Relaxed structures: P4/mmm Ba2Nb5O9(001) on P63/mmc AuSn(10-11)

5 cells of Ba2Nb5O9(001) on 3 of AuSn(10-11), with [2-10] along [1-10-1]; the film is strained by +2.1% and −1.4% in the plane and −0.1% along its normal. The learned potential PET-MAD placed the film on the substrate, for up to three pairs of terminations. DFT then relaxed up to 6 Å on each side of the interface, with the rest of the substrate held and the rest of the film rigid, and the same atoms of each slab alone.

The interface (24 Au, 10 Ba, 25 Nb, 45 O and 24 Sn atoms), relaxed in r2SCAN+rVV10:
128
Lattice="-6.5014 -6.7296 0 6.5014 -6.7296 0 0 0 38.4" pbc="T T F"
Sn -4.331 -5.435 7.521
Sn 0.004 -5.435 7.521
Sn 4.338 -5.435 7.521
Au 0.009 -10.283 7.829
Au -2.158 -3.554 7.829
Au 2.176 -3.554 7.829
Sn -2.158 -8.651 7.899
Sn 2.177 -8.651 7.899
Sn 0.009 -1.921 7.899
Au 0.001 -12.888 9.246
Au -2.167 -6.159 9.246
Au 2.168 -6.159 9.246
Sn 0.002 -10.399 10.627
Sn -2.165 -3.669 10.627
Sn 2.17 -3.669 10.627
Au -2.166 -8.562 10.81
Au 2.168 -8.562 10.81
Au 0.001 -1.832 10.81
Sn -4.332 -6.694 11.021
Sn 0.002 -6.694 11.021
Sn 4.337 -6.694 11.021
Au -2.167 -10.917 12.395
Au 2.167 -10.917 12.395
Au 0 -4.187 12.395
Sn -2.191 -8.382 13.718
Sn 2.16 -8.412 13.721
Sn -0.002 -1.65 13.72
Au 0.015 -6.516 13.915
Au 4.303 -6.521 13.937
Au -4.327 -6.502 13.966
Sn -0.005 -11.398 14.184
Sn -2.163 -4.64 14.194
Sn 2.155 -4.616 14.207
Au -0.046 -8.86 15.482
Au 4.345 -8.856 15.524
Au -4.377 -8.847 15.538
Sn -0.011 -6.238 16.709
Sn 4.243 -6.197 16.716
Sn -4.254 -6.214 16.782
Au -0.079 -11.139 17.133
Au -2.17 -4.434 17.157
Au 2.126 -4.419 17.209
Sn 2.119 -9.515 17.265
Sn -2.232 -9.419 17.33
Sn -0.04 -2.797 17.48
Au -0.007 -0.254 17.991
Au 2.128 -7.044 18.169
Au -2.088 -6.971 18.318
Ba -0.411 -9.107 20.581
Ba -4.445 -7.797 20.618
Ba 4.655 -6.319 20.65
Ba 0.773 -5.013 20.628
Ba -3.058 -3.726 20.623
O 0.835 -11.616 20.81
O 2.096 -7.624 20.83
O -1.751 -6.172 20.826
O 3.408 -3.662 20.805
O -0.517 -2.407 20.822
Nb 0.803 -11.761 22.676
O -1.151 -11.07 22.723
O 1.467 -9.69 22.736
O -2.437 -8.35 22.675
O 4.048 -8.369 22.728
Nb 2.094 -7.717 22.708
O 0.14 -7.038 22.741
Nb -1.805 -6.384 22.701
O -3.76 -5.702 22.724
O 2.75 -5.653 22.739
Nb 3.402 -3.674 22.681
O 1.451 -2.985 22.729
Nb -0.516 -2.336 22.695
O 0.147 -0.282 22.665
O -1.152 -4.31 22.793
O 0.801 -11.722 24.7
Ba -0.499 -9.051 24.744
Ba -4.406 -7.699 24.748
O 2.106 -7.667 24.713
O -1.809 -6.343 24.706
Ba 4.702 -6.343 24.749
Ba 0.799 -4.998 24.742
Ba -3.102 -3.665 24.746
O 3.413 -3.621 24.704
O -0.49 -2.271 24.713
O -1.151 -11.049 26.697
O 1.451 -9.703 26.706
O -2.45 -8.357 26.706
O 4.05 -8.357 26.697
O 0.149 -7.011 26.697
O -3.752 -5.665 26.697
O 2.751 -5.665 26.706
O -1.15 -4.32 26.706
O 1.449 -2.973 26.697
O 0.151 -0.282 26.706
Nb 0.802 -11.72 26.814
Nb 2.102 -7.682 26.814
Nb -1.799 -6.336 26.814
Nb 3.403 -3.644 26.814
Nb -0.498 -2.299 26.814
O -0.498 -9.032 28.764
O -4.399 -7.686 28.764
O 4.703 -6.34 28.764
O 0.802 -4.995 28.764
O -3.099 -3.649 28.764
Nb -1.149 -11.05 28.863
Nb 1.449 -9.713 28.875
Nb -2.451 -8.367 28.875
Nb 4.052 -8.358 28.863
Nb 0.151 -7.012 28.863
Nb -3.75 -5.666 28.863
Nb 2.75 -5.675 28.875
Nb -1.151 -4.329 28.875
Nb 1.452 -2.974 28.863
Nb 0.149 -0.291 28.875
Nb 0.806 -11.714 30.805
Nb 2.107 -7.676 30.805
Nb -1.794 -6.33 30.805
Nb 3.407 -3.639 30.805
Nb -0.494 -2.293 30.805
O -1.151 -11.053 30.929
O 1.45 -9.704 30.916
O -2.451 -8.359 30.916
O 4.05 -8.361 30.929
O 0.149 -7.015 30.929
O -3.752 -5.669 30.929
O 2.75 -5.667 30.916
O -1.151 -4.321 30.916
O 1.449 -2.978 30.929
O 0.149 -0.283 30.916

The strained slab of P4/mmm Ba2Nb5O9(001) alone (10 Ba, 25 Nb and 45 O atoms), relaxed in r2SCAN+rVV10:
80
Lattice="-6.5014 -6.7296 0 6.5014 -6.7296 0 0 0 24" pbc="T T F"
O 0.784 -11.715 6.93
O 2.085 -7.677 6.93
O -1.816 -6.332 6.93
O 3.385 -3.64 6.93
O -0.516 -2.294 6.93
Ba -0.518 -9.02 7.003
Ba -4.418 -7.674 7.003
Ba 4.684 -6.328 7.003
Ba 0.783 -4.982 7.003
Ba -3.118 -3.636 7.003
Nb 0.783 -11.713 8.879
O -1.167 -11.041 8.865
O 1.433 -9.695 8.859
O -2.468 -8.349 8.859
O 4.034 -8.349 8.865
Nb 2.083 -7.676 8.879
O 0.133 -7.003 8.865
Nb -1.817 -6.33 8.879
O -3.768 -5.657 8.865
O 2.734 -5.657 8.859
O -1.167 -4.311 8.859
Nb 3.384 -3.638 8.879
O 1.434 -2.965 8.865
Nb -0.517 -2.292 8.879
O 0.133 -0.274 8.859
O 0.784 -11.713 10.853
O 2.084 -7.675 10.853
O -1.817 -6.329 10.853
O 3.385 -3.638 10.853
O -0.516 -2.292 10.853
Ba -0.517 -9.023 11.025
Ba -4.418 -7.677 11.025
Ba 4.684 -6.331 11.025
Ba 0.784 -4.985 11.025
Ba -3.117 -3.639 11.025
O -1.169 -11.043 12.868
O 1.433 -9.697 12.877
O -2.467 -8.351 12.877
O 4.032 -8.351 12.868
O 0.131 -7.005 12.868
O -3.769 -5.659 12.868
O 2.734 -5.66 12.877
O -1.167 -4.314 12.877
O 1.432 -2.967 12.868
O 0.133 -0.276 12.877
Nb 0.784 -11.714 12.985
Nb 2.085 -7.676 12.985
Nb -1.816 -6.33 12.985
Nb 3.385 -3.639 12.985
Nb -0.516 -2.293 12.985
O -0.516 -9.026 14.935
O -4.417 -7.681 14.935
O 4.685 -6.335 14.935
O 0.784 -4.989 14.935
O -3.117 -3.643 14.935
Nb -1.167 -11.044 15.034
Nb 1.432 -9.707 15.046
Nb -2.469 -8.361 15.046
Nb 4.035 -8.352 15.034
Nb 0.134 -7.006 15.034
Nb -3.767 -5.66 15.034
Nb 2.732 -5.669 15.046
Nb -1.169 -4.323 15.046
Nb 1.434 -2.968 15.034
Nb 0.131 -0.286 15.046
Nb 0.789 -11.708 16.976
Nb 2.089 -7.67 16.976
Nb -1.812 -6.324 16.976
Nb 3.389 -3.633 16.976
Nb -0.511 -2.287 16.976
O -1.169 -11.047 17.1
O 1.432 -9.699 17.087
O -2.469 -8.353 17.087
O 4.032 -8.355 17.1
O 0.132 -7.009 17.1
O -3.769 -5.663 17.1
O 2.732 -5.661 17.087
O -1.168 -4.315 17.087
O 1.432 -2.972 17.1
O 0.132 -0.277 17.087

The interface (24 Au, 10 Ba, 25 Nb, 45 O and 24 Sn atoms), relaxed in r2SCAN+rVV10:
128
Lattice="-6.5014 -6.7296 0 6.5014 -6.7296 0 0 0 38.4" pbc="T T F"
Au -4.337 -8.034 7.262
Au -0.002 -8.034 7.262
Au 4.332 -8.034 7.262
Sn -4.335 -5.537 8.056
Sn 0 -5.537 8.056
Sn 4.334 -5.537 8.056
Au 0 -10.588 8.37
Au -2.167 -3.858 8.37
Au 2.168 -3.858 8.37
Sn -2.168 -8.804 8.706
Sn 2.166 -8.804 8.706
Sn -0.001 -2.074 8.706
Au -0.004 -12.919 9.959
Au -2.171 -6.189 9.959
Au 2.163 -6.189 9.959
Sn 0.001 -10.412 11.287
Sn -2.166 -3.682 11.287
Sn 2.168 -3.682 11.287
Au -2.167 -8.571 11.504
Au 2.167 -8.571 11.504
Au 0 -1.841 11.504
Sn -4.335 -6.712 11.737
Sn -0.001 -6.712 11.737
Sn 4.333 -6.712 11.737
Au -2.167 -10.917 13.06
Au 2.167 -10.917 13.06
Au 0 -4.187 13.06
Sn -2.19 -8.383 14.426
Sn 2.155 -8.382 14.441
Sn -0.012 -1.655 14.452
Au -4.342 -6.475 14.733
Au -0.022 -6.482 14.688
Au 4.319 -6.472 14.723
Sn 0.001 -11.36 14.809
Sn -2.175 -4.618 14.806
Sn 2.154 -4.636 14.829
Au -4.341 -8.88 16.198
Au -0.017 -8.889 16.177
Au 4.327 -8.858 16.211
Sn -0.097 -6.36 17.527
Au -0.015 -11.474 17.601
Sn -4.375 -6.416 17.64
Sn 4.242 -6.337 17.595
Au -2.245 -4.664 17.59
Au 2.087 -4.666 17.643
Sn -2.148 -9.618 17.846
Sn 2.151 -9.505 17.905
Sn -0.02 -2.842 17.944
Ba 1.56 -6.301 20.837
Ba 0.148 -10.369 20.893
Ba -3.765 -8.997 20.891
Ba 5.401 -7.619 20.891
Ba -2.355 -4.987 20.911
O -1.057 -7.649 21.046
O -4.971 -6.378 21.05
O 2.924 -8.961 21.059
O 4.146 -5.055 21.061
O 0.246 -3.739 21.071
O 2.173 -11.04 22.929
O -1.738 -9.698 22.933
Nb 2.816 -9.021 22.928
Nb -1.076 -7.668 22.92
Nb -4.979 -6.318 22.929
Nb 4.112 -4.98 22.94
Nb 0.213 -3.636 22.945
O -0.417 -12.382 22.974
O 0.88 -8.361 22.956
O -3.022 -7.003 22.971
O 3.472 -6.998 22.997
O -0.428 -5.67 22.991
O 2.186 -4.312 22.979
O -1.716 -2.978 22.985
O 0.86 -1.632 22.957
O 2.834 -9.036 24.949
O -1.068 -7.7 24.948
O -4.966 -6.336 24.945
Ba 0.224 -10.368 24.993
Ba -3.67 -9.023 24.991
Ba 5.425 -7.679 24.989
Ba 1.525 -6.339 24.986
Ba -2.371 -4.992 24.995
O 4.144 -4.98 24.955
O 0.24 -3.656 24.958
O -0.419 -12.398 26.941
O 2.183 -11.052 26.949
O -1.718 -9.706 26.949
O 0.881 -8.36 26.941
O -3.02 -7.014 26.941
O 3.483 -7.015 26.949
O -0.418 -5.669 26.949
O 2.181 -4.322 26.941
O -1.72 -2.976 26.941
O 0.883 -1.631 26.949
Nb 2.834 -9.031 27.058
Nb -1.067 -7.686 27.058
Nb -4.967 -6.34 27.058
Nb 4.135 -4.994 27.058
Nb 0.234 -3.648 27.058
O 0.234 -10.382 29.008
O -3.667 -9.036 29.008
O 5.435 -7.69 29.008
O 1.534 -6.344 29.008
O -2.367 -4.998 29.008
Nb -0.417 -12.399 29.106
Nb 2.181 -11.062 29.118
Nb -1.719 -9.716 29.118
Nb 0.883 -8.361 29.106
Nb -3.018 -7.015 29.106
Nb 3.482 -7.024 29.118
Nb -0.419 -5.678 29.118
Nb 2.184 -4.324 29.106
Nb -1.717 -2.978 29.106
Nb 0.881 -1.641 29.118
Nb 2.839 -9.025 31.048
Nb -1.062 -7.679 31.048
Nb -4.963 -6.334 31.048
Nb 4.139 -4.988 31.048
Nb 0.238 -3.642 31.048
O -0.419 -12.402 31.173
O 2.182 -11.054 31.159
O -1.719 -9.708 31.159
O 0.881 -8.364 31.173
O -3.02 -7.018 31.173
O 3.482 -7.016 31.159
O -0.419 -5.67 31.159
O 2.182 -4.327 31.173
O -1.719 -2.981 31.173
O 0.882 -1.632 31.159

The interface (24 Au, 10 Ba, 25 Nb, 45 O and 24 Sn atoms), relaxed in r2SCAN+rVV10:
128
Lattice="-6.5014 -6.7296 0 6.5014 -6.7296 0 0 0 38.4" pbc="T T F"
Au -4.337 -8.034 7.496
Au -0.002 -8.034 7.496
Au 4.332 -8.034 7.496
Sn -4.335 -5.537 8.29
Sn 0 -5.537 8.29
Sn 4.334 -5.537 8.29
Au 0 -10.588 8.604
Au -2.167 -3.858 8.604
Au 2.168 -3.858 8.604
Sn -2.168 -8.804 8.94
Sn 2.166 -8.804 8.94
Sn -0.001 -2.074 8.94
Au -0.004 -12.919 10.193
Au -2.171 -6.189 10.193
Au 2.163 -6.189 10.193
Sn 0.001 -10.412 11.52
Sn -2.166 -3.682 11.52
Sn 2.168 -3.682 11.52
Au -2.167 -8.571 11.738
Au 2.167 -8.571 11.738
Au 0 -1.841 11.738
Sn -4.335 -6.712 11.97
Sn -0.001 -6.712 11.97
Sn 4.333 -6.712 11.97
Au -2.167 -10.917 13.294
Au 2.167 -10.917 13.294
Au 0 -4.187 13.294
Sn 2.192 -8.373 14.636
Sn -2.138 -8.388 14.651
Sn 0.047 -1.644 14.662
Au -4.274 -6.513 14.903
Au 0.033 -6.49 14.889
Au 4.367 -6.466 14.948
Sn 0.038 -11.379 15.084
Sn -2.147 -4.653 15.081
Sn 2.165 -4.638 15.089
Au 0.023 -8.892 16.426
Au 4.37 -8.887 16.401
Au -4.302 -8.933 16.456
Au 0.453 -11.513 17.85
Sn -3.841 -6.409 17.799
Sn 0.301 -6.426 17.767
Sn 4.851 -6.491 17.85
Au 2.603 -4.989 17.872
Au -1.731 -4.626 17.903
Sn -2.095 -9.534 18.04
Sn 2.268 -9.438 18.038
Sn 0.083 -2.533 18.206
O -4.556 -7.935 20.75
O 4.525 -6.569 20.73
Nb 2.571 -5.867 20.74
O 0.621 -5.233 20.749
Nb -0.008 -0.519 20.721
O 0.643 -11.977 20.8
Nb 1.301 -9.953 20.764
O -0.637 -9.285 20.772
Nb -2.596 -8.611 20.777
O 1.938 -7.896 20.764
O -1.962 -6.609 20.776
Nb -1.339 -4.615 20.752
O -3.264 -3.917 20.775
O 3.235 -3.881 20.786
O -0.698 -2.573 20.771
Nb 0.634 -11.98 22.817
Nb -0.66 -9.278 22.816
Nb -4.578 -7.932 22.799
Nb 1.939 -7.929 22.781
Nb -1.964 -6.583 22.82
Nb 4.545 -6.586 22.778
Nb 0.636 -5.237 22.801
Nb -3.267 -3.893 22.812
Nb 3.237 -3.899 22.808
Nb -0.666 -2.535 22.787
O -1.312 -11.299 22.869
O 3.886 -8.602 22.86
O -0.013 -7.257 22.874
O -3.915 -5.918 22.876
O 1.283 -3.22 22.865
Nb 1.288 -9.948 24.812
Nb -2.616 -8.605 24.81
Nb 2.585 -5.918 24.808
Nb -1.313 -4.569 24.809
Nb -0.016 -0.531 24.81
O -4.568 -7.934 24.941
O 1.94 -7.931 24.943
O 4.536 -6.586 24.928
O 0.638 -5.237 24.942
O -0.667 -2.546 24.942
O 0.633 -11.97 24.962
O -0.664 -9.279 24.952
O -1.963 -6.588 24.96
O -3.263 -3.889 24.951
O 3.236 -3.896 24.952
Ba -1.313 -11.295 26.812
Ba 3.888 -8.603 26.812
Ba -0.013 -7.257 26.812
Ba -3.913 -5.911 26.812
Ba 1.288 -3.219 26.812
O 1.286 -9.953 26.961
O -2.615 -8.607 26.961
O 2.586 -5.916 26.961
O -1.315 -4.57 26.961
O -0.014 -0.532 26.961
Nb 1.287 -9.95 28.933
O -0.662 -9.277 28.945
Nb -2.614 -8.604 28.933
O -4.563 -7.931 28.945
O 4.539 -6.585 28.945
Nb 2.588 -5.913 28.933
O 0.638 -5.239 28.945
Nb -1.313 -4.567 28.933
O -3.262 -3.893 28.945
Nb -0.013 -0.529 28.933
O 0.637 -11.973 28.952
O 1.937 -7.935 28.952
O -1.964 -6.589 28.952
O 3.237 -3.897 28.952
O -0.664 -2.551 28.952
Ba -1.31 -11.293 30.765
Ba 3.891 -8.601 30.765
Ba -0.01 -7.255 30.765
Ba -3.911 -5.909 30.765
Ba 1.291 -3.217 30.765
O 1.284 -9.959 30.905
O -2.617 -8.613 30.905
O 2.584 -5.921 30.905
O -1.317 -4.575 30.905
O -0.017 -0.537 30.905

The strained slab of P4/mmm Ba2Nb5O9(001) alone (10 Ba, 25 Nb and 45 O atoms), relaxed in r2SCAN+rVV10:
80
Lattice="-6.5014 -6.7296 0 6.5014 -6.7296 0 0 0 24" pbc="T T F"
O -0.643 -9.284 6.939
O -4.544 -7.939 6.94
O 4.558 -6.592 6.94
O 0.657 -5.247 6.939
O -3.244 -3.901 6.94
O 0.657 -11.976 6.951
Nb 1.308 -9.957 7.045
Nb -2.593 -8.612 7.045
O 1.957 -7.939 6.951
O -1.942 -6.593 6.951
Nb 2.608 -5.919 7.045
Nb -1.293 -4.574 7.044
O 3.258 -3.901 6.951
O -0.642 -2.555 6.951
Nb 0.007 -0.536 7.044
Nb 0.657 -11.977 8.987
Nb -0.643 -9.284 8.991
Nb -4.545 -7.939 8.991
Nb 1.958 -7.939 8.987
Nb -1.943 -6.592 8.987
Nb 4.559 -6.593 8.991
Nb 0.657 -5.247 8.991
Nb -3.244 -3.901 8.991
Nb 3.258 -3.9 8.987
Nb -0.643 -2.554 8.987
O -1.293 -11.303 9.072
O 3.908 -8.612 9.072
O 0.007 -7.266 9.072
O -3.894 -5.92 9.072
O 1.307 -3.228 9.072
Nb 1.307 -9.958 11.02
Nb -2.594 -8.612 11.02
Nb 2.608 -5.92 11.02
Nb -1.293 -4.574 11.02
Nb 0.007 -0.536 11.02
O 0.657 -11.977 11.137
O -0.643 -9.284 11.133
O -4.544 -7.939 11.133
O 1.958 -7.939 11.137
O -1.943 -6.593 11.137
O 4.558 -6.593 11.133
O 0.657 -5.247 11.133
O -3.244 -3.901 11.133
O 3.258 -3.901 11.137
O -0.643 -2.555 11.137
Ba -1.293 -11.301 13.002
Ba 3.909 -8.61 13.002
Ba 0.008 -7.264 13.002
Ba -3.893 -5.918 13.002
Ba 1.308 -3.226 13.002
O 1.306 -9.96 13.151
O -2.595 -8.614 13.151
O 2.607 -5.922 13.151
O -1.294 -4.577 13.151
O 0.006 -0.539 13.151
O 0.657 -11.979 15.142
Nb 1.308 -9.957 15.123
O -0.642 -9.283 15.135
Nb -2.593 -8.611 15.123
O -4.543 -7.937 15.135
O 1.957 -7.941 15.142
O -1.944 -6.596 15.142
O 4.56 -6.591 15.135
Nb 2.608 -5.919 15.123
O 0.659 -5.246 15.135
Nb -1.293 -4.573 15.123
O -3.242 -3.9 15.135
O 3.257 -3.904 15.142
O -0.643 -2.558 15.142
Nb 0.007 -0.536 15.123
Ba -1.29 -11.3 16.955
Ba 3.911 -8.608 16.955
Ba 0.011 -7.262 16.955
Ba -3.89 -5.916 16.955
Ba 1.311 -3.224 16.955
O 1.304 -9.966 17.095
O -2.597 -8.62 17.095
O 2.604 -5.928 17.095
O -1.297 -4.582 17.095
O 0.004 -0.544 17.095
